Relaxed structures from a DFT study of Ni on W's site in free-standing monolayer 2H-WSe2

They can include metastable forms and reference structures, such as a clean host or a free molecule. Learned potentials proposed many of the starting structures, and made any amorphous part.

A slab (NiSe72W35, charge -2, net moment 2 μB), relaxed in HSE06:
108
Lattice="19.7233 0 0 -9.8616 17.0809 0 0 0 19" pbc="T T F"
Se 8.077 16.027 7.705
Se 6.537 13.235 7.817
Se 9.89 13.249 7.835
Se 4.854 16.099 7.799
Se 6.566 1.899 7.919
Se 9.86 1.896 7.886
Se 13.158 1.895 7.866
Se 16.497 1.892 7.893
Se 4.927 4.74 7.918
Se 8.218 4.739 7.895
Se 11.516 4.741 7.883
Se 14.816 4.744 7.881
Se -1.615 4.795 7.876
Se 1.65 4.765 7.918
Se -3.282 7.603 7.89
Se 0.005 7.604 7.904
Se 3.285 7.594 7.894
Se 6.571 7.58 7.886
Se 9.869 7.583 7.878
Se 13.16 7.586 7.879
Se -4.929 10.447 7.883
Se -1.649 10.445 7.885
Se 1.629 10.436 7.879
Se 4.913 10.42 7.862
Se 8.212 10.418 7.864
Se 11.523 10.429 7.879
Se -6.566 13.304 7.888
Se -3.299 13.294 7.904
Se -0.019 13.283 7.878
Se 3.254 13.263 7.852
Se -4.944 16.139 7.913
Se -1.658 16.134 7.896
Se 1.618 16.125 7.869
Se 3.279 1.899 7.972
Se 0.007 1.852 8.09
Se -8.349 16.19 8.11
W 8.217 14.157 9.436
W 6.518 16.983 9.435
W 11.517 2.838 9.536
W 14.807 2.834 9.525
W 9.871 5.69 9.543
W 13.166 5.689 9.539
W -4.931 8.548 9.544
W 4.93 8.546 9.545
W 8.221 8.531 9.534
W 11.514 8.53 9.537
W -6.561 11.398 9.546
W -0.007 11.393 9.545
W 3.278 11.38 9.528
W 6.548 11.37 9.514
W 9.856 11.375 9.519
W 1.631 14.225 9.529
W 4.905 14.223 9.485
W -0.002 17.078 9.545
W 3.274 17.065 9.516
W 8.23 2.845 9.559
W 4.943 2.857 9.595
W -1.648 2.982 9.59
W 1.686 2.951 9.64
W -3.271 5.709 9.552
W 0.005 5.725 9.582
W 3.292 5.724 9.576
W 6.581 5.696 9.559
W -1.644 8.558 9.554
W 1.647 8.557 9.556
W -3.288 11.386 9.552
W 11.492 14.136 9.57
W -4.933 14.243 9.575
W -1.642 14.234 9.554
W -6.506 17.069 9.631
W -3.283 17.072 9.574
Ni 0.537 0.365 9.778
Se 8.34 16.184 10.925
Se 16.464 1.814 11.138
Se 6.576 13.296 11.141
Se 6.6 1.898 11.233
Se 9.882 1.894 11.207
Se 13.17 1.881 11.185
Se 8.234 4.748 11.213
Se 11.521 4.737 11.196
Se 14.806 4.724 11.196
Se 4.946 4.769 11.236
Se -3.294 7.608 11.208
Se 0.001 7.632 11.224
Se 3.297 7.626 11.223
Se 6.582 7.603 11.205
Se 9.868 7.592 11.198
Se 13.154 7.585 11.201
Se -4.935 10.439 11.209
Se 4.928 10.45 11.196
Se 8.208 10.436 11.18
Se 11.5 10.435 11.189
Se -1.644 10.45 11.215
Se 1.644 10.457 11.206
Se -6.572 13.27 11.242
Se -3.282 13.279 11.217
Se 0.005 13.287 11.207
Se 3.291 13.284 11.176
Se 9.805 13.264 11.18
Se -1.627 16.128 11.22
Se 1.65 16.123 11.191
Se 4.931 16.102 11.163
Se 3.319 1.915 11.275
Se 0.012 2.032 11.295
Se -1.649 4.821 11.274
Se 1.663 4.833 11.278
Se -8.18 16.092 11.267
Se -4.886 16.114 11.273

A slab (NiSe72W35, charge -2, net moment 2 μB), relaxed in HSE06:
108
Lattice="19.7233 0 0 -9.8616 17.0809 0 0 0 19" pbc="T T F"
Se 3.32 1.924 7.828
Se 6.589 1.897 7.843
Se 9.876 1.893 7.84
Se 13.177 1.885 7.842
Se 8.229 4.741 7.84
Se 11.523 4.734 7.843
Se 14.817 4.727 7.842
Se -1.632 4.792 7.822
Se 1.659 4.793 7.821
Se 4.94 4.759 7.842
Se -3.286 7.606 7.84
Se 0.002 7.615 7.839
Se 3.289 7.608 7.834
Se 6.577 7.59 7.839
Se 9.87 7.583 7.84
Se 13.16 7.581 7.84
Se -4.938 10.448 7.838
Se 1.632 10.445 7.837
Se 4.917 10.429 7.835
Se 8.21 10.422 7.842
Se 11.513 10.426 7.843
Se -1.653 10.451 7.836
Se 6.54 13.247 7.821
Se 9.855 13.243 7.828
Se -6.597 13.302 7.829
Se -3.308 13.297 7.847
Se -0.016 13.287 7.836
Se 3.268 13.272 7.839
Se -4.957 16.143 7.829
Se -1.656 16.133 7.839
Se 1.632 16.124 7.84
Se 4.896 16.098 7.822
Se 16.509 1.856 7.877
Se 0.048 1.967 7.867
Se 8.182 16.055 7.867
Se -8.346 16.205 7.938
W 3.319 0.061 9.5
Ni 19.49 0.135 9.5
W 8.237 2.845 9.5
W 11.526 2.833 9.5
W 14.826 2.828 9.5
W -1.575 2.937 9.5
W 1.75 2.934 9.5
W 4.949 2.859 9.5
W -3.275 5.708 9.5
W 0.005 5.723 9.5
W 3.288 5.726 9.5
W 6.587 5.697 9.5
W 9.874 5.686 9.5
W 13.171 5.682 9.5
W -4.931 8.548 9.5
W 4.929 8.542 9.5
W 8.221 8.528 9.5
W 11.516 8.525 9.5
W -1.644 8.559 9.5
W 1.646 8.555 9.5
W -6.57 11.401 9.5
W -3.295 11.392 9.5
W -0.012 11.394 9.5
W 3.275 11.378 9.5
W 6.547 11.37 9.5
W 9.86 11.365 9.5
W 8.196 14.099 9.5
W -1.652 14.238 9.5
W 1.627 14.225 9.5
W 4.908 14.215 9.5
W 11.468 14.176 9.5
W -4.96 14.251 9.5
W 6.531 16.976 9.5
W -3.297 17.07 9.5
W -0.007 17.077 9.5
W 3.281 17.063 9.5
Se 16.509 1.856 11.122
Se 0.048 1.967 11.133
Se 8.182 16.056 11.133
Se -8.345 16.205 11.063
Se 3.32 1.924 11.172
Se 6.589 1.897 11.156
Se 9.876 1.893 11.16
Se 13.177 1.885 11.157
Se 8.229 4.741 11.16
Se 11.523 4.734 11.156
Se 14.817 4.727 11.157
Se -1.632 4.792 11.178
Se 1.659 4.793 11.179
Se 4.94 4.759 11.158
Se -3.286 7.606 11.159
Se 0.002 7.615 11.16
Se 3.289 7.608 11.165
Se 6.577 7.59 11.16
Se 9.87 7.583 11.16
Se 13.16 7.581 11.16
Se -4.938 10.448 11.161
Se 1.632 10.445 11.163
Se 4.917 10.429 11.165
Se 8.21 10.422 11.158
Se 11.513 10.426 11.156
Se -1.653 10.451 11.163
Se 6.54 13.247 11.179
Se 9.855 13.243 11.172
Se -6.597 13.302 11.171
Se -3.308 13.297 11.153
Se -0.016 13.287 11.163
Se 3.268 13.272 11.16
Se -4.956 16.143 11.171
Se -1.655 16.133 11.161
Se 1.632 16.124 11.159
Se 4.896 16.098 11.178

A slab (NiSe72W35, charge -2), relaxed in HSE06:
108
Lattice="19.7233 0 0 -9.8616 17.0809 0 0 0 19" pbc="T T F"
Se 8.076 16.045 7.7
Se 6.529 13.236 7.82
Se 4.862 16.111 7.815
Se 6.565 1.897 7.932
Se 9.855 1.897 7.898
Se 13.143 1.897 7.876
Se 16.46 1.914 7.878
Se 4.926 4.737 7.932
Se 8.215 4.741 7.908
Se 11.509 4.746 7.893
Se 14.806 4.75 7.894
Se -1.617 4.769 7.894
Se 1.647 4.753 7.926
Se -3.282 7.595 7.9
Se 0.002 7.591 7.918
Se 3.283 7.588 7.908
Se 6.571 7.583 7.898
Se 9.866 7.59 7.892
Se 13.155 7.592 7.892
Se -4.927 10.442 7.899
Se -1.648 10.437 7.898
Se 1.629 10.429 7.891
Se 4.912 10.419 7.876
Se 8.213 10.427 7.876
Se 11.518 10.441 7.894
Se -6.55 13.299 7.897
Se -3.292 13.288 7.917
Se -0.017 13.277 7.89
Se 3.254 13.265 7.863
Se 9.889 13.278 7.865
Se -4.929 16.132 7.923
Se -1.652 16.13 7.907
Se 1.618 16.123 7.877
Se 3.276 1.893 7.993
Se 0.003 1.812 8.109
Se -8.311 16.183 8.111
W 8.179 14.194 9.441
W 6.522 17.038 9.442
W 11.508 2.843 9.547
W 14.792 2.835 9.534
W 8.218 8.539 9.547
W 3.276 11.38 9.54
W 6.549 11.375 9.526
W 9.852 11.386 9.533
W 1.632 14.226 9.539
W 4.908 14.222 9.493
W 3.267 17.063 9.525
W 8.226 2.846 9.571
W -1.697 2.937 9.594
W 4.944 2.854 9.609
W -3.269 5.702 9.562
W 0.009 5.706 9.593
W 3.287 5.714 9.588
W 6.579 5.699 9.572
W 9.867 5.695 9.556
W 13.156 5.695 9.551
W -4.93 8.542 9.557
W -1.647 8.549 9.566
W 4.928 8.544 9.557
W 11.511 8.54 9.551
W 1.645 8.55 9.567
W -6.56 11.398 9.561
W -3.284 11.381 9.565
W -0.005 11.386 9.557
W 11.531 14.14 9.589
W -4.922 14.238 9.59
W -1.637 14.231 9.566
W -6.483 17.055 9.649
W -3.274 17.069 9.587
W 0.001 17.076 9.556
W 1.67 2.946 9.65
Ni 0.576 0.344 9.789
Se 8.375 16.22 10.895
Se 16.426 1.83 11.172
Se 6.601 1.897 11.247
Se 9.879 1.894 11.218
Se 13.155 1.881 11.194
Se 11.515 4.74 11.209
Se 14.798 4.728 11.205
Se 4.944 4.767 11.248
Se 8.231 4.75 11.225
Se -3.293 7.597 11.221
Se -0.002 7.617 11.233
Se 3.295 7.619 11.233
Se 6.58 7.605 11.218
Se 9.865 7.598 11.21
Se 13.149 7.589 11.214
Se -4.931 10.433 11.222
Se -1.642 10.441 11.227
Se 4.926 10.45 11.206
Se 8.206 10.446 11.194
Se 11.495 10.446 11.203
Se 1.645 10.451 11.218
Se -3.272 13.273 11.231
Se 0.009 13.281 11.218
Se 3.292 13.287 11.186
Se 6.569 13.3 11.157
Se 9.801 13.294 11.18
Se -1.619 16.124 11.232
Se 1.651 16.121 11.204
Se 4.938 16.113 11.162
Se 3.315 1.913 11.283
Se 0.006 2 11.3
Se -1.65 4.787 11.274
Se 1.658 4.82 11.293
Se -6.553 13.263 11.266
Se -8.145 16.093 11.29
Se -4.865 16.108 11.291

A slab (NiSe72W35, net moment 4 μB), relaxed in HSE06:
108
Lattice="19.7233 0 0 -9.8616 17.0809 0 0 0 19" pbc="T T F"
Se 3.297 1.908 7.843
Se 6.584 1.899 7.839
Se 9.872 1.897 7.837
Se 13.167 1.891 7.839
Se 8.228 4.742 7.839
Se 11.517 4.738 7.84
Se 14.808 4.732 7.839
Se -1.637 4.786 7.827
Se 1.658 4.798 7.821
Se 4.94 4.754 7.838
Se -3.288 7.601 7.839
Se 0.001 7.612 7.837
Se 3.292 7.605 7.835
Se 6.58 7.588 7.837
Se 9.868 7.584 7.839
Se 13.155 7.583 7.837
Se -4.933 10.439 7.838
Se -1.649 10.446 7.836
Se 1.636 10.442 7.836
Se 4.921 10.427 7.835
Se 8.215 10.426 7.838
Se 11.509 10.429 7.839
Se 6.536 13.246 7.821
Se -6.571 13.283 7.826
Se -3.293 13.288 7.841
Se -0.009 13.286 7.836
Se 3.27 13.274 7.837
Se 9.858 13.272 7.843
Se -4.927 16.129 7.826
Se -1.646 16.133 7.838
Se 1.635 16.128 7.839
Se 4.899 16.105 7.827
Se 16.488 1.868 7.864
Se 0.034 1.956 7.866
Se 8.185 16.074 7.867
Se -8.265 16.159 7.897
W 3.33 0.009 9.5
W 9.86 0.001 9.5
Ni 19.596 0.074 9.5
W 8.23 2.845 9.5
W 11.519 2.838 9.5
W 14.816 2.833 9.5
W -1.596 2.917 9.5
W 1.693 2.934 9.5
W 4.944 2.856 9.5
W -3.282 5.702 9.5
W 0.006 5.719 9.5
W 3.297 5.717 9.5
W 6.583 5.694 9.5
W 9.871 5.688 9.5
W 13.163 5.686 9.5
W -4.932 8.542 9.5
W 4.933 8.539 9.5
W 8.222 8.532 9.5
W 11.513 8.531 9.5
W -1.645 8.553 9.5
W 1.646 8.551 9.5
W -6.573 11.389 9.5
W -3.291 11.388 9.5
W -0.007 11.391 9.5
W 3.279 11.38 9.5
W 6.559 11.367 9.5
W 9.86 11.371 9.5
W 8.167 14.148 9.5
W -4.94 14.239 9.5
W -1.646 14.237 9.5
W 1.632 14.229 9.5
W 4.912 14.216 9.5
W 11.519 14.193 9.5
W 6.537 17.005 9.5
W -3.288 17.078 9.5
W 3.282 17.072 9.5
Se 16.488 1.868 11.137
Se 0.034 1.956 11.134
Se 8.185 16.074 11.133
Se -8.265 16.159 11.102
Se 3.297 1.908 11.157
Se 6.584 1.899 11.161
Se 9.872 1.896 11.163
Se 13.167 1.891 11.161
Se 8.227 4.742 11.162
Se 11.517 4.738 11.16
Se 14.808 4.732 11.161
Se -1.637 4.786 11.173
Se 1.658 4.797 11.179
Se 4.94 4.753 11.162
Se -3.288 7.601 11.162
Se 0.001 7.612 11.163
Se 3.292 7.605 11.165
Se 6.58 7.588 11.163
Se 9.868 7.584 11.162
Se 13.155 7.584 11.163
Se -4.933 10.439 11.162
Se -1.649 10.446 11.164
Se 1.636 10.442 11.164
Se 4.921 10.427 11.165
Se 8.215 10.426 11.162
Se 11.509 10.43 11.161
Se 6.536 13.246 11.179
Se -6.571 13.283 11.174
Se -3.293 13.288 11.158
Se -0.009 13.286 11.164
Se 3.27 13.274 11.163
Se 9.858 13.272 11.157
Se -4.927 16.129 11.174
Se -1.646 16.133 11.162
Se 1.635 16.128 11.162
Se 4.899 16.105 11.173

A slab (NiSe72W35, charge -2, net moment 4 μB), relaxed in HSE06:
108
Lattice="19.7233 0 0 -9.8616 17.0809 0 0 0 19" pbc="T T F"
Se 6.562 1.891 7.843
Se 9.861 1.892 7.838
Se 13.16 1.891 7.84
Se 4.921 4.74 7.841
Se 8.214 4.735 7.841
Se 11.509 4.735 7.84
Se 14.803 4.74 7.839
Se -1.645 4.805 7.821
Se 1.646 4.805 7.821
Se -3.288 7.61 7.835
Se 0 7.622 7.836
Se 3.288 7.609 7.836
Se 6.57 7.582 7.839
Se 9.862 7.58 7.838
Se 13.154 7.583 7.838
Se -4.928 10.437 7.834
Se -1.643 10.45 7.835
Se 1.642 10.449 7.834
Se 4.927 10.436 7.834
Se 8.21 10.42 7.841
Se 11.513 10.421 7.842
Se 9.862 13.24 7.828
Se -6.567 13.27 7.826
Se -3.287 13.282 7.841
Se -0.001 13.288 7.834
Se 3.286 13.282 7.839
Se 6.567 13.269 7.824
Se -4.921 16.114 7.823
Se -1.644 16.128 7.839
Se 1.643 16.128 7.837
Se 4.922 16.113 7.82
Se 3.254 1.88 7.863
Se 16.47 1.88 7.86
Se 0.001 1.991 7.855
Se -8.248 16.113 7.896
Se 8.25 16.113 7.894
Ni 0 0.135 9.504
W 4.919 2.843 9.501
W 8.215 2.836 9.499
W 11.508 2.836 9.498
W 14.805 2.842 9.498
W -1.647 2.95 9.5
W 1.647 2.951 9.501
W -3.286 5.721 9.498
W 0 5.735 9.5
W 3.286 5.721 9.5
W 6.567 5.686 9.499
W 9.862 5.683 9.498
W 13.156 5.686 9.498
W -4.93 8.545 9.498
W 4.93 8.545 9.499
W 8.214 8.523 9.498
W 11.509 8.523 9.498
W -1.645 8.56 9.498
W 1.645 8.56 9.499
W -6.557 11.381 9.499
W -3.286 11.384 9.499
W 0 11.396 9.498
W 3.285 11.384 9.498
W 6.557 11.381 9.498
W 9.862 11.361 9.499
W 8.223 14.132 9.499
W 11.501 14.132 9.501
W -4.929 14.229 9.5
W -1.64 14.231 9.498
W 1.639 14.231 9.497
W 4.929 14.229 9.498
W -6.532 17.035 9.502
W 6.533 17.035 9.498
W -3.29 17.067 9.5
W 0 17.077 9.498
W 3.29 17.067 9.497
Se 3.254 1.881 11.139
Se 16.468 1.88 11.137
Se 0 1.992 11.147
Se -8.248 16.112 11.107
Se 8.247 16.112 11.105
Se 6.564 1.891 11.157
Se 9.862 1.892 11.158
Se 13.16 1.89 11.155
Se 4.921 4.741 11.159
Se 8.215 4.735 11.157
Se 11.51 4.735 11.156
Se 14.802 4.74 11.157
Se -1.646 4.805 11.178
Se 1.646 4.807 11.18
Se -3.288 7.61 11.161
Se 0 7.623 11.162
Se 3.288 7.611 11.162
Se 6.57 7.583 11.159
Se 9.862 7.58 11.158
Se 13.154 7.582 11.158
Se -4.927 10.436 11.163
Se -1.642 10.45 11.162
Se 4.927 10.437 11.163
Se 8.21 10.42 11.156
Se 11.513 10.42 11.156
Se 1.642 10.45 11.162
Se 9.861 13.239 11.171
Se -6.566 13.269 11.174
Se -3.285 13.281 11.157
Se 0 13.288 11.162
Se 3.286 13.282 11.156
Se 6.566 13.269 11.172
Se -4.92 16.113 11.178
Se -1.643 16.128 11.159
Se 1.644 16.128 11.157
Se 4.921 16.113 11.175

A slab (NiSe72W35, charge +2), relaxed in rev-vdW-DF2:
108
Lattice="19.8263 0 0 -9.9132 17.1701 0 0 0 19" pbc="T T F"
Se -0.001 2.164 7.651
Se 3.303 1.866 7.844
Se 16.523 1.866 7.842
Se -1.684 4.883 7.788
Se 1.683 4.882 7.788
Se 6.611 1.896 7.883
Se 9.913 1.903 7.881
Se 13.215 1.896 7.882
Se 4.969 4.773 7.862
Se 8.265 4.765 7.886
Se 11.562 4.765 7.886
Se 14.858 4.773 7.861
Se 6.619 7.636 7.892
Se 9.913 7.63 7.902
Se 13.208 7.636 7.891
Se -3.32 7.665 7.875
Se 0 7.688 7.855
Se 3.32 7.664 7.876
Se -4.967 10.5 7.912
Se -1.658 10.517 7.894
Se 1.658 10.517 7.894
Se 4.967 10.5 7.912
Se 8.268 10.491 7.93
Se 11.558 10.491 7.93
Se -6.617 13.346 7.939
Se 6.617 13.345 7.939
Se -3.311 13.355 7.92
Se 0 13.362 7.902
Se 3.311 13.355 7.92
Se -4.956 16.18 7.905
Se -1.657 16.214 7.904
Se 1.657 16.214 7.904
Se 4.956 16.18 7.904
Se 9.914 13.354 7.986
Se -8.343 16.249 8.105
Se 8.343 16.249 8.104
W -1.647 2.95 9.403
W 1.649 2.95 9.406
W 4.939 2.859 9.541
W 14.888 2.86 9.54
W -3.314 5.738 9.537
W 0 5.75 9.498
W 3.313 5.737 9.537
W 6.594 0.001 9.584
W 9.913 0.01 9.578
W 13.232 0.001 9.584
W 8.261 2.853 9.568
W 11.565 2.853 9.568
W 6.605 5.72 9.564
W 9.913 5.715 9.574
W 13.221 5.72 9.563
W -1.655 8.599 9.561
W 1.655 8.599 9.561
W 4.965 8.581 9.579
W 8.261 8.57 9.594
W 11.565 8.57 9.594
W 14.861 8.581 9.579
W -3.306 11.443 9.594
W 3.306 11.443 9.594
W 6.609 11.43 9.616
W 9.913 11.423 9.634
W 13.217 11.43 9.616
W 0 11.454 9.583
W -4.961 14.299 9.618
W -1.648 14.31 9.592
W 1.648 14.31 9.592
W 4.96 14.299 9.617
W -6.546 17.156 9.617
W 6.546 17.156 9.616
W -8.223 14.25 9.679
W 8.223 14.249 9.678
Ni 9.913 16.664 9.845
Se 0.001 1.781 10.94
Se 3.235 1.941 11.196
Se 6.59 1.923 11.246
Se 13.237 1.923 11.245
Se 16.592 1.941 11.194
Se -1.632 4.768 11.181
Se 1.632 4.768 11.181
Se 4.943 4.763 11.232
Se 8.255 4.762 11.25
Se 11.571 4.762 11.25
Se 14.883 4.763 11.231
Se -3.297 7.623 11.244
Se 0 7.622 11.224
Se 3.297 7.623 11.244
Se 9.913 1.914 11.26
Se 6.603 7.609 11.267
Se 9.913 7.606 11.273
Se 13.223 7.609 11.266
Se -4.944 10.468 11.282
Se -1.646 10.485 11.265
Se 1.646 10.485 11.265
Se 4.944 10.468 11.282
Se 8.252 10.455 11.3
Se 11.574 10.455 11.3
Se -6.562 13.301 11.335
Se -3.287 13.346 11.284
Se 3.287 13.347 11.283
Se 6.562 13.301 11.335
Se 9.913 13.303 11.349
Se 0 13.355 11.276
Se -8.189 16.157 11.339
Se -4.921 16.207 11.31
Se -1.65 16.228 11.264
Se 1.65 16.228 11.264
Se 4.922 16.207 11.309
Se 8.189 16.157 11.338

A slab (NiSe72W35, charge +1, net moment 1 μB), relaxed in rev-vdW-DF2:
108
Lattice="19.8263 0 0 -9.9132 17.1701 0 0 0 19" pbc="T T F"
Se 6.602 7.613 7.747
Se 9.915 7.61 7.738
Se 13.226 7.612 7.746
Se -4.945 10.472 7.73
Se -1.648 10.483 7.747
Se 1.642 10.481 7.747
Se 4.938 10.466 7.729
Se 8.251 10.459 7.711
Se 11.575 10.462 7.712
Se -6.564 13.309 7.675
Se -3.291 13.349 7.73
Se 3.279 13.342 7.726
Se 6.549 13.292 7.671
Se 9.912 13.314 7.665
Se -0.004 13.354 7.736
Se 8.154 16.141 7.651
Se -8.186 16.169 7.668
Se -4.931 16.216 7.706
Se -1.651 16.227 7.745
Se 1.646 16.225 7.744
Se 4.916 16.204 7.704
Se 6.596 1.924 7.766
Se 9.916 1.914 7.751
Se 13.239 1.921 7.765
Se 16.588 1.937 7.812
Se 3.263 1.953 7.805
Se -1.628 4.751 7.836
Se 1.636 4.759 7.832
Se 4.948 4.771 7.778
Se 8.259 4.764 7.759
Se 11.574 4.763 7.759
Se 14.887 4.764 7.776
Se -3.294 7.621 7.766
Se 0 7.618 7.785
Se 3.294 7.622 7.766
Se 0.013 1.733 8.083
Ni 9.882 16.598 9.162
W 8.199 14.25 9.325
W -8.215 14.265 9.33
W 3.375 0.022 9.402
W 6.6 -0.001 9.427
W 9.912 0.007 9.431
W 8.266 2.858 9.441
W 11.569 2.856 9.44
W 6.611 5.722 9.446
W 9.916 5.717 9.435
W 13.223 5.719 9.445
W -1.653 8.595 9.449
W 1.653 8.594 9.45
W 4.959 8.581 9.431
W 8.262 8.575 9.415
W 11.567 8.575 9.415
W 14.866 8.583 9.43
W -3.307 11.444 9.416
W 3.301 11.441 9.416
W 6.602 11.428 9.393
W 9.911 11.429 9.373
W 13.218 11.437 9.394
W -0.003 11.453 9.427
W -4.964 14.303 9.393
W -1.651 14.312 9.419
W 1.645 14.309 9.418
W 4.952 14.292 9.39
W 3.31 17.167 9.425
W 6.54 17.161 9.393
W 4.952 2.871 9.469
W 14.889 2.863 9.467
W -3.312 5.737 9.471
W 0.002 5.748 9.511
W 3.315 5.742 9.473
W -1.63 2.915 9.602
W 1.666 2.92 9.591
Se 8.323 16.236 10.9
Se -8.359 16.275 10.887
Se 9.909 13.367 11.012
Se 6.62 1.899 11.125
Se 9.917 1.904 11.124
Se 13.217 1.896 11.123
Se 4.973 4.782 11.148
Se 8.269 4.768 11.123
Se 11.565 4.766 11.121
Se 14.861 4.774 11.146
Se 6.619 7.639 11.115
Se 9.915 7.633 11.105
Se 13.21 7.637 11.114
Se -3.317 7.661 11.133
Se 3.317 7.662 11.136
Se -4.968 10.502 11.097
Se -1.659 10.514 11.115
Se 1.654 10.513 11.115
Se 4.962 10.498 11.098
Se 8.268 10.496 11.077
Se 11.556 10.497 11.076
Se 6.607 13.341 11.071
Se -6.621 13.354 11.071
Se -3.314 13.358 11.088
Se -0.004 13.362 11.107
Se 3.305 13.352 11.089
Se -4.958 16.187 11.105
Se -1.656 16.215 11.107
Se 1.653 16.213 11.106
Se 4.949 16.177 11.099
Se 3.329 1.882 11.172
Se 16.517 1.864 11.163
Se -1.679 4.862 11.21
Se 1.684 4.861 11.211
Se 0 7.68 11.154
Se 0.011 2.128 11.349

A slab (NiSe72W35), relaxed in rev-vdW-DF2:
108
Lattice="19.8263 0 0 -9.9132 17.1701 0 0 0 19" pbc="T T F"
Se 8.102 16.124 7.654
Se 13.2 1.912 7.849
Se 16.529 1.945 7.824
Se 8.256 10.475 7.849
Se 3.269 13.334 7.84
Se 6.561 13.296 7.794
Se 9.948 13.342 7.824
Se 4.882 16.204 7.794
Se 6.593 1.91 7.921
Se 9.899 1.909 7.883
Se -1.628 4.789 7.893
Se 1.656 4.77 7.922
Se 4.95 4.756 7.921
Se 8.254 4.766 7.893
Se 11.562 4.773 7.874
Se 14.873 4.781 7.874
Se -3.302 7.632 7.886
Se 0.001 7.628 7.906
Se 3.3 7.622 7.898
Se 6.603 7.619 7.883
Se 9.915 7.627 7.874
Se 13.22 7.632 7.874
Se -4.955 10.494 7.886
Se -1.658 10.49 7.887
Se 1.638 10.482 7.879
Se 4.938 10.472 7.86
Se 11.577 10.49 7.874
Se -0.017 13.348 7.879
Se -6.581 13.366 7.893
Se -3.308 13.357 7.906
Se -4.955 16.22 7.922
Se -1.662 16.218 7.898
Se 1.624 16.211 7.859
Se 3.278 1.893 7.998
Se -0.004 1.815 8.118
Se -8.346 16.26 8.118
W 8.24 14.293 9.408
W 6.585 17.159 9.408
W 14.863 2.849 9.528
W 3.298 11.445 9.544
W 6.597 11.432 9.524
W 9.899 11.447 9.528
W 1.647 14.304 9.544
W 4.939 14.298 9.485
W 3.286 17.168 9.523
W 6.621 -0.002 9.601
W 9.915 -0.001 9.563
W 4.966 2.867 9.625
W 8.265 2.862 9.58
W 11.565 2.861 9.55
W 18.104 2.915 9.594
W -3.299 5.724 9.567
W 0.01 5.732 9.603
W 3.309 5.736 9.601
W 6.611 5.726 9.581
W 9.915 5.724 9.561
W 13.217 5.726 9.555
W -1.658 8.589 9.574
W 1.653 8.591 9.577
W 4.957 8.588 9.564
W 8.261 8.585 9.55
W 11.567 8.584 9.555
W 14.865 8.582 9.563
W -3.304 11.44 9.574
W -0.005 11.444 9.565
W -6.605 11.452 9.567
W 11.576 14.221 9.594
W -4.945 14.314 9.603
W -1.647 14.307 9.577
W 1.651 2.949 9.674
W -6.534 17.126 9.673
Ni 0.559 0.324 9.839
Se 8.459 16.331 10.891
Se 16.503 1.849 11.196
Se 9.93 1.907 11.246
Se 13.22 1.896 11.218
Se 14.864 4.749 11.228
Se 11.57 4.767 11.236
Se -3.315 7.631 11.249
Se 6.616 7.646 11.247
Se 9.913 7.636 11.236
Se 13.212 7.628 11.242
Se -4.962 10.484 11.249
Se 1.658 10.507 11.245
Se 4.959 10.51 11.229
Se 8.252 10.501 11.218
Se 11.545 10.498 11.228
Se 0.015 13.353 11.245
Se 3.32 13.364 11.209
Se 6.622 13.386 11.157
Se 9.853 13.367 11.197
Se 1.668 16.21 11.228
Se 4.99 16.212 11.157
Se 3.326 1.921 11.326
Se 6.636 1.911 11.283
Se -0.002 2.033 11.346
Se -1.666 4.798 11.287
Se 4.972 4.792 11.283
Se 8.274 4.777 11.255
Se 1.668 4.851 11.326
Se -0.005 7.655 11.264
Se 3.315 7.66 11.263
Se -1.651 10.494 11.256
Se -6.592 13.329 11.287
Se -3.286 13.339 11.264
Se -8.155 16.152 11.345
Se -4.879 16.19 11.326
Se -1.622 16.211 11.263
